Relaxed structures: AlP/GaP on GaAs0.875P0.125(110)

Each layer is strained to the substrate's lattice, and an alloy is one quasirandom cell.

Bulk GaP, strained in its (110) plane (GaP), relaxed in r2SCAN+rVV10:
{"group": "Imm2", "cell": {"a": 3.785, "b": 3.977, "c": 5.624}, "sites": [["Ga", "2a", 0, 0, 0.2528], ["P", "2b", 0, 0.5, 0.4972]]}

A superlattice of the two layers (8 Al, 8 Ga and 16 P atoms), relaxed in r2SCAN:
32
Lattice="3.9768 0 0 0 5.624 0 0 0 30.3418" pbc="T T T"
P 1.988 4.236 0.958
Al 0 5.608 0.956
P 0 1.426 2.853
Al 1.988 2.799 2.854
P 1.988 4.24 4.752
Al 0 5.614 4.753
P 0 1.428 6.652
Al 1.988 2.802 6.652
P 1.988 4.24 8.551
Al 0 5.614 8.551
P 0 1.428 10.451
Al 1.988 2.802 10.45
Al 0 5.611 12.349
P 1.988 4.238 12.35
P 0 1.424 14.246
Al 1.988 2.796 14.247
P 1.988 4.232 16.142
Ga 0 5.608 16.146
P 0 1.418 18.04
Ga 1.988 2.794 18.038
P 1.988 4.227 19.933
Ga 0 5.603 19.931
P 0 1.414 21.826
Ga 1.988 2.79 21.826
P 1.988 4.226 23.719
Ga 0 5.602 23.72
P 0 1.415 25.612
Ga 1.988 2.791 25.613
P 1.988 4.23 27.505
Ga 0 5.606 27.508
P 0 1.42 29.404
Ga 1.988 2.796 29.4
